Relaxed surfaces of KAs15Zn4Ba7Ni9Ru3Ge (Pmm2)

Miller indices refer to the conventional cell with roughly a = 4.1 Å, b = 4.1 Å, c = 49.9 Å. A slab's termination, or an adsorbate's site, needn't be the most stable one. Unless it was free, the lattice is the bulk crystal's, which may come from another functional.

A (001) slab with H added as an adsorbate (30 As, 14 Ba, 2 Ge, 1 H, 2 K, 18 Ni, 6 Ru and 8 Zn atoms, net moment 1.1 μB), relaxed in r2SCAN with the first 77 atoms held:
81
Lattice="5.7703 0 0 0.0007 5.7703 0 0 0 66.6521" pbc="T T F"
K 0 0 7.136
As 2.885 0 8.668
As 0 2.885 8.668
Zn 1.443 1.443 10.112
Zn 4.328 1.443 10.111
Zn 1.443 4.328 10.111
Zn 4.328 4.328 10.112
As 0 0 11.72
As 2.885 2.885 11.72
Ba 2.885 0 13.393
Ba 0 2.885 13.393
As 0 0 15.404
As 2.885 2.885 15.404
Ni 1.443 1.443 16.523
Ni 4.328 1.443 16.523
Ni 1.443 4.328 16.523
Ni 4.328 4.328 16.523
As 2.885 0 17.665
As 0 2.885 17.665
Ba 0 0 19.555
Ba 2.885 2.885 19.555
As 2.885 0 21.41
As 0 2.885 21.41
Ni 1.443 1.443 22.56
Ni 4.328 1.443 22.56
Ni 1.443 4.328 22.56
Ni 4.328 4.328 22.56
As 0 0 23.699
As 2.885 2.885 23.699
Ba 2.885 0 25.561
Ba 0 2.885 25.561
As 0 0 27.493
As 2.885 2.885 27.493
Ru 1.443 1.443 28.778
Ru 4.328 1.443 28.775
Ru 1.443 4.328 28.775
Ru 4.328 4.328 28.778
As 2.885 0 30.059
As 0 2.885 30.059
Ba 0 0 31.94
Ba 2.885 2.885 31.94
As 2.885 0 33.871
As 0 2.885 33.871
Ni 1.443 1.443 35.136
Ru 4.328 1.443 35.137
Ru 1.443 4.328 35.137
Ni 4.328 4.328 35.136
As 0 0 36.413
As 2.885 2.885 36.413
Ba 2.885 0 38.356
Ba 0 2.885 38.356
As 0 0 40.191
As 2.885 2.885 40.191
Ni 1.443 1.443 41.334
Ni 4.328 1.443 41.34
Ni 1.443 4.328 41.34
Ni 4.328 4.328 41.334
As 2.885 0 42.483
As 0 2.885 42.483
Ba 0 0 44.337
Ba 2.885 2.885 44.337
As 2.885 0 46.229
As 0 2.885 46.229
Ni 1.443 1.443 47.373
Ni 4.328 1.443 47.373
Ni 1.443 4.328 47.373
Ni 4.328 4.328 47.373
As 0 0 48.496
As 2.885 2.885 48.496
Ba 2.885 0 50.483
Ba 0 2.885 50.483
As 0 0 52.149
As 2.885 2.885 52.149
Zn 1.443 1.443 53.768
Zn 4.328 1.443 53.768
Zn 1.443 4.328 53.768
Zn 4.328 4.328 53.768
Ge 0 2.885 55.123
Ge 2.886 5.77 55.34
H 0 2.874 56.683
K 2.882 2.881 56.853

A (001) slab with CO added as an adsorbate (30 As, 14 Ba, 1 C, 2 Ge, 2 K, 18 Ni, 1 O, 6 Ru and 8 Zn atoms, net moment 1.1 μB), relaxed in r2SCAN with the first 77 atoms held:
82
Lattice="5.7703 0 0 0.0007 5.7703 0 0 0 66.6521" pbc="T T F"
K 0 0 7.136
As 2.885 0 8.668
As 0 2.885 8.668
Zn 1.443 1.443 10.112
Zn 4.328 1.443 10.111
Zn 1.443 4.328 10.111
Zn 4.328 4.328 10.112
As 0 0 11.72
As 2.885 2.885 11.72
Ba 2.885 0 13.393
Ba 0 2.885 13.393
As 0 0 15.404
As 2.885 2.885 15.404
Ni 1.443 1.443 16.523
Ni 4.328 1.443 16.523
Ni 1.443 4.328 16.523
Ni 4.328 4.328 16.523
As 2.885 0 17.665
As 0 2.885 17.665
Ba 0 0 19.555
Ba 2.885 2.885 19.555
As 2.885 0 21.41
As 0 2.885 21.41
Ni 1.443 1.443 22.56
Ni 4.328 1.443 22.56
Ni 1.443 4.328 22.56
Ni 4.328 4.328 22.56
As 0 0 23.699
As 2.885 2.885 23.699
Ba 2.885 0 25.561
Ba 0 2.885 25.561
As 0 0 27.493
As 2.885 2.885 27.493
Ru 1.443 1.443 28.778
Ru 4.328 1.443 28.775
Ru 1.443 4.328 28.775
Ru 4.328 4.328 28.778
As 2.885 0 30.059
As 0 2.885 30.059
Ba 0 0 31.94
Ba 2.885 2.885 31.94
As 2.885 0 33.871
As 0 2.885 33.871
Ni 1.443 1.443 35.136
Ru 4.328 1.443 35.137
Ru 1.443 4.328 35.137
Ni 4.328 4.328 35.136
As 0 0 36.413
As 2.885 2.885 36.413
Ba 2.885 0 38.356
Ba 0 2.885 38.356
As 0 0 40.191
As 2.885 2.885 40.191
Ni 1.443 1.443 41.334
Ni 4.328 1.443 41.34
Ni 1.443 4.328 41.34
Ni 4.328 4.328 41.334
As 2.885 0 42.483
As 0 2.885 42.483
Ba 0 0 44.337
Ba 2.885 2.885 44.337
As 2.885 0 46.229
As 0 2.885 46.229
Ni 1.443 1.443 47.373
Ni 4.328 1.443 47.373
Ni 1.443 4.328 47.373
Ni 4.328 4.328 47.373
As 0 0 48.496
As 2.885 2.885 48.496
Ba 2.885 0 50.483
Ba 0 2.885 50.483
As 0 0 52.149
As 2.885 2.885 52.149
Zn 1.443 1.443 53.768
Zn 4.328 1.443 53.768
Zn 1.443 4.328 53.768
Zn 4.328 4.328 53.768
Ge 2.884 0.002 55.403
Ge 0.003 2.884 55.386
K 2.879 2.891 57.122
C 0.284 3.363 58.549
O 5.01 3.5 58.986

A (001) slab with CO added as an adsorbate (30 As, 14 Ba, 1 C, 2 Ge, 2 K, 18 Ni, 1 O, 6 Ru and 8 Zn atoms, net moment 1.1 μB), relaxed in r2SCAN with the first 77 atoms held:
82
Lattice="5.7703 0 0 0.0007 5.7703 0 0 0 66.6521" pbc="T T F"
K 2.885 2.885 7.131
Ge 2.885 0 8.761
Ge 0 2.885 8.761
Zn 1.443 1.443 10.384
Zn 4.328 1.443 10.384
Zn 1.443 4.328 10.384
Zn 4.328 4.328 10.384
As 0 0 12.003
As 2.885 2.885 12.003
Ba 2.885 0 13.669
Ba 0 2.885 13.669
As 0 0 15.656
As 2.885 2.885 15.656
Ni 1.443 1.443 16.779
Ni 4.328 1.443 16.779
Ni 1.443 4.328 16.779
Ni 4.328 4.328 16.779
As 2.885 0 17.923
As 0 2.885 17.923
Ba 0 0 19.815
Ba 2.885 2.885 19.815
As 2.885 0 21.669
As 0 2.885 21.669
Ni 1.443 1.443 22.818
Ni 4.328 1.443 22.812
Ni 1.443 4.328 22.812
Ni 4.328 4.328 22.818
As 0 0 23.961
As 2.885 2.885 23.961
Ba 2.885 0 25.796
Ba 0 2.885 25.796
As 0 0 27.739
As 2.885 2.885 27.739
Ni 1.443 1.443 29.016
Ru 4.328 1.443 29.015
Ru 1.443 4.328 29.015
Ni 4.328 4.328 29.016
As 2.885 0 30.281
As 0 2.885 30.281
Ba 0 0 32.212
Ba 2.885 2.885 32.212
As 2.885 0 34.094
As 0 2.885 34.094
Ru 1.443 1.443 35.374
Ru 4.328 1.443 35.377
Ru 1.443 4.328 35.377
Ru 4.328 4.328 35.374
As 0 0 36.659
As 2.885 2.885 36.659
Ba 2.885 0 38.591
Ba 0 2.885 38.591
As 0 0 40.453
As 2.885 2.885 40.453
Ni 1.443 1.443 41.592
Ni 4.328 1.443 41.592
Ni 1.443 4.328 41.592
Ni 4.328 4.328 41.592
As 2.885 0 42.742
As 0 2.885 42.742
Ba 0 0 44.597
Ba 2.885 2.885 44.597
As 2.885 0 46.487
As 0 2.885 46.487
Ni 1.443 1.443 47.629
Ni 4.328 1.443 47.629
Ni 1.443 4.328 47.629
Ni 4.328 4.328 47.629
As 0 0 48.748
As 2.885 2.885 48.748
Ba 2.885 0 50.759
Ba 0 2.885 50.759
As 0 0 52.432
As 2.885 2.885 52.432
Zn 1.443 1.443 54.04
Zn 4.328 1.443 54.041
Zn 1.443 4.328 54.041
Zn 4.328 4.328 54.04
As 2.884 0 55.482
As 0.001 2.886 55.477
K 5.765 5.76 57.088
C 5.254 3.185 58.631
O 5.117 2.131 59.033

A (001) slab with CO added as an adsorbate (30 As, 14 Ba, 1 C, 2 Ge, 2 K, 18 Ni, 1 O, 6 Ru and 8 Zn atoms, net moment 1.1 μB), relaxed in r2SCAN with the first 77 atoms held:
82
Lattice="5.7703 0 0 0.0007 5.7703 0 0 0 66.6521" pbc="T T F"
K 0 0 7.136
As 2.885 0 8.668
As 0 2.885 8.668
Zn 1.443 1.443 10.112
Zn 4.328 1.443 10.111
Zn 1.443 4.328 10.111
Zn 4.328 4.328 10.112
As 0 0 11.72
As 2.885 2.885 11.72
Ba 2.885 0 13.393
Ba 0 2.885 13.393
As 0 0 15.404
As 2.885 2.885 15.404
Ni 1.443 1.443 16.523
Ni 4.328 1.443 16.523
Ni 1.443 4.328 16.523
Ni 4.328 4.328 16.523
As 2.885 0 17.665
As 0 2.885 17.665
Ba 0 0 19.555
Ba 2.885 2.885 19.555
As 2.885 0 21.41
As 0 2.885 21.41
Ni 1.443 1.443 22.56
Ni 4.328 1.443 22.56
Ni 1.443 4.328 22.56
Ni 4.328 4.328 22.56
As 0 0 23.699
As 2.885 2.885 23.699
Ba 2.885 0 25.561
Ba 0 2.885 25.561
As 0 0 27.493
As 2.885 2.885 27.493
Ru 1.443 1.443 28.778
Ru 4.328 1.443 28.775
Ru 1.443 4.328 28.775
Ru 4.328 4.328 28.778
As 2.885 0 30.059
As 0 2.885 30.059
Ba 0 0 31.94
Ba 2.885 2.885 31.94
As 2.885 0 33.871
As 0 2.885 33.871
Ni 1.443 1.443 35.136
Ru 4.328 1.443 35.137
Ru 1.443 4.328 35.137
Ni 4.328 4.328 35.136
As 0 0 36.413
As 2.885 2.885 36.413
Ba 2.885 0 38.356
Ba 0 2.885 38.356
As 0 0 40.191
As 2.885 2.885 40.191
Ni 1.443 1.443 41.334
Ni 4.328 1.443 41.34
Ni 1.443 4.328 41.34
Ni 4.328 4.328 41.334
As 2.885 0 42.483
As 0 2.885 42.483
Ba 0 0 44.337
Ba 2.885 2.885 44.337
As 2.885 0 46.229
As 0 2.885 46.229
Ni 1.443 1.443 47.373
Ni 4.328 1.443 47.373
Ni 1.443 4.328 47.373
Ni 4.328 4.328 47.373
As 0 0 48.496
As 2.885 2.885 48.496
Ba 2.885 0 50.483
Ba 0 2.885 50.483
As 0 0 52.149
As 2.885 2.885 52.149
Zn 1.443 1.443 53.768
Zn 4.328 1.443 53.768
Zn 1.443 4.328 53.768
Zn 4.328 4.328 53.768
Ge 5.763 2.891 55.398
Ge 2.891 5.763 55.397
K 2.866 2.865 57.103
C 4.8 4.845 58.27
O 5.58 5.64 58.479

A (001) slab (30 As, 14 Ba, 2 Ge, 2 K, 18 Ni, 6 Ru and 8 Zn atoms, net moment 1.1 μB), relaxed in r2SCAN with the first 77 atoms held:
80
Lattice="5.7703 0 0 0.0007 5.7703 0 0 0 66.6521" pbc="T T F"
K 0 0 7.136
As 2.885 0 8.668
As 0 2.885 8.668
Zn 1.443 1.443 10.112
Zn 4.328 1.443 10.111
Zn 1.443 4.328 10.111
Zn 4.328 4.328 10.112
As 0 0 11.72
As 2.885 2.885 11.72
Ba 2.885 0 13.393
Ba 0 2.885 13.393
As 0 0 15.404
As 2.885 2.885 15.404
Ni 1.443 1.443 16.523
Ni 4.328 1.443 16.523
Ni 1.443 4.328 16.523
Ni 4.328 4.328 16.523
As 2.885 0 17.665
As 0 2.885 17.665
Ba 0 0 19.555
Ba 2.885 2.885 19.555
As 2.885 0 21.41
As 0 2.885 21.41
Ni 1.443 1.443 22.56
Ni 4.328 1.443 22.56
Ni 1.443 4.328 22.56
Ni 4.328 4.328 22.56
As 0 0 23.699
As 2.885 2.885 23.699
Ba 2.885 0 25.561
Ba 0 2.885 25.561
As 0 0 27.493
As 2.885 2.885 27.493
Ru 1.443 1.443 28.778
Ru 4.328 1.443 28.775
Ru 1.443 4.328 28.775
Ru 4.328 4.328 28.778
As 2.885 0 30.059
As 0 2.885 30.059
Ba 0 0 31.94
Ba 2.885 2.885 31.94
As 2.885 0 33.871
As 0 2.885 33.871
Ni 1.443 1.443 35.136
Ru 4.328 1.443 35.137
Ru 1.443 4.328 35.137
Ni 4.328 4.328 35.136
As 0 0 36.413
As 2.885 2.885 36.413
Ba 2.885 0 38.356
Ba 0 2.885 38.356
As 0 0 40.191
As 2.885 2.885 40.191
Ni 1.443 1.443 41.334
Ni 4.328 1.443 41.34
Ni 1.443 4.328 41.34
Ni 4.328 4.328 41.334
As 2.885 0 42.483
As 0 2.885 42.483
Ba 0 0 44.337
Ba 2.885 2.885 44.337
As 2.885 0 46.229
As 0 2.885 46.229
Ni 1.443 1.443 47.373
Ni 4.328 1.443 47.373
Ni 1.443 4.328 47.373
Ni 4.328 4.328 47.373
As 0 0 48.496
As 2.885 2.885 48.496
Ba 2.885 0 50.483
Ba 0 2.885 50.483
As 0 0 52.149
As 2.885 2.885 52.149
Zn 1.443 1.443 53.768
Zn 4.328 1.443 53.768
Zn 1.443 4.328 53.768
Zn 4.328 4.328 53.768
Ge 2.885 0 55.4
Ge 0 2.885 55.4
K 2.885 2.885 57.042
